Relaxed surfaces of ScVO4 (I41/a)

Miller indices refer to the conventional cell with roughly a = 4.8 Å, c = 10.7 Å. A slab's termination, or an adsorbate's site, needn't be the most stable one. Unless it was free, the lattice is the bulk crystal's, which may come from another functional.

A (114) slab (40 O, 10 Sc and 10 V atoms), relaxed in r2SCAN:
60
Lattice="6.8607 0 0 3.4304 8.6757 0 0 0 25.3919" pbc="T T F"
O 4.8 1.191 7.236
O 9.542 7.376 7.154
O 5.778 7.456 7.305
O 4.231 5.204 7.806
V 4.201 6.867 7.787
Sc 7.725 7.912 7.967
V 5.695 1.752 8.55
O 7.404 2.077 8.515
O 6.423 4.701 9.124
Sc 2.488 2.188 9.206
O 4.513 2.814 9.327
O 5.583 0.315 9.433
O 2.895 0.136 9.455
O 2.273 4.224 9.474
O 4.03 7.034 9.538
O 8.043 6.745 9.787
Sc 4.365 4.952 9.884
V 7.717 5.049 10.057
V 6.003 8.022 10.975
Sc 9.477 7.921 11.117
O 5.763 6.29 11.212
O 2.71 2.138 11.262
O 1.155 0.097 11.554
O 7.362 4.234 11.589
O 5.837 1.543 11.702
O 2.853 5.829 11.692
O 4.632 3.92 11.872
O 7.412 8.343 11.943
V 4.306 2.263 12.093
Sc 7.704 2.332 12.412
Sc 6.017 5.243 12.98
V 2.555 5.312 13.299
O 9.74 7.908 13.449
O 2.229 3.655 13.52
O 4.008 1.746 13.699
O 7.885 6.032 13.69
O 6.359 3.341 13.803
O 5.705 7.478 13.837
O 4.151 5.438 14.13
O 1.097 1.286 14.18
Sc 7.675 8.33 14.275
V 4.288 8.229 14.417
V 6.004 2.526 15.335
Sc 2.496 2.624 15.508
O 5.678 0.831 15.605
O 2.83 0.541 15.854
O 4.588 3.351 15.918
O 3.966 7.439 15.936
O 8.138 7.261 15.959
O 2.348 4.761 16.065
Sc 4.372 5.387 16.186
O 7.298 2.874 16.268
V 8.026 5.824 16.842
O 6.317 5.499 16.877
Sc 9.426 8.339 17.424
V 2.66 0.708 17.605
O 2.63 2.371 17.586
O 1.083 0.12 18.086
O 4.179 0.2 18.238
O 8.921 6.384 18.156

A (112) slab (32 O, 8 Sc and 8 V atoms), relaxed in r2SCAN:
48
Lattice="6.3218 0 0 0 6.8607 0 0 0 26.9281" pbc="T T F"
O 1.282 0.828 7.512
O 4.315 0.585 8.371
O 0.025 5.537 8.506
O 3.835 4.511 8.716
V 1.54 0.932 9.069
V 4.805 5.965 9.059
O 2.468 2.448 9.248
Sc 4.563 2.482 9.319
Sc 1.692 4.457 9.333
O 0.034 1.342 9.878
O 2.209 6.317 9.868
O 6.064 3.861 10.329
O 4.736 6.282 10.802
O 4.322 2.207 11.338
O 2.363 4.083 11.279
O 1.942 1.117 11.85
Sc 6.076 0.831 11.972
V 6.015 4.293 12.003
Sc 2.936 6.034 11.988
V 2.799 2.589 12.064
O 0.638 5.729 12.173
O 0.296 2.853 12.763
O 4.515 4.611 12.795
O 4.27 0.51 13.193
O 2.79 2.92 13.735
O 2.544 5.68 14.133
O 0.441 0.577 14.166
O 0.099 4.563 14.755
V 4.26 0.841 14.864
Sc 4.123 4.257 14.941
V 1.045 5.998 14.925
Sc 0.983 2.599 14.956
O 5.117 2.314 15.078
O 2.737 1.223 15.59
O 4.696 6.208 15.649
O 2.324 4.009 16.126
O 0.995 6.43 16.599
O 0.704 2.088 17.05
O 4.851 3.974 17.06
Sc 2.497 0.949 17.61
Sc 5.367 5.834 17.595
O 4.592 0.983 17.681
V 5.52 2.499 17.859
V 2.254 4.327 17.869
O 3.225 5.78 18.212
O 0.713 4.754 18.422
O 2.745 2.845 18.557
O 5.778 2.603 19.416

A (101) slab (24 O, 6 Sc and 6 V atoms), relaxed in r2SCAN:
36
Lattice="4.8513 0 0 -2.4256 5.8379 0 0 0 27.0349" pbc="T T F"
O -0.228 1.63 7.224
O 3.128 3.95 7.593
Sc 1.095 0.121 7.831
O 0.57 4.905 8.117
V 3.677 2.523 8.327
O 2.241 1.587 8.739
O 0.011 0.299 9.483
V 1.143 4.972 9.681
O -0.345 2.881 9.823
O 2.022 3.675 10.463
Sc 1.197 1.674 10.743
O -0.145 5.495 10.69
Sc -1.261 4.02 11.859
O 0.015 0.131 11.97
O 2.83 1.937 12.174
O 0.387 2.756 12.491
V 3.631 0.641 13.019
O -0.051 5.345 13.304
O 2.477 4.107 13.731
V 1.22 2.973 14.016
O 4.464 0.857 14.544
O 2.021 1.676 14.861
O -0.015 3.482 15.065
Sc -1.164 5.431 15.176
Sc 3.655 1.94 16.291
O 2.571 3.956 16.345
O 0.404 5.776 16.572
O 0.345 0.732 17.212
V 1.283 4.479 17.354
O -0.011 3.315 17.552
O 2.61 2.026 18.296
V 1.174 1.09 18.708
O 1.856 4.546 18.918
Sc -1.095 3.492 19.204
O -0.703 5.501 19.442
O 0.228 1.983 19.811
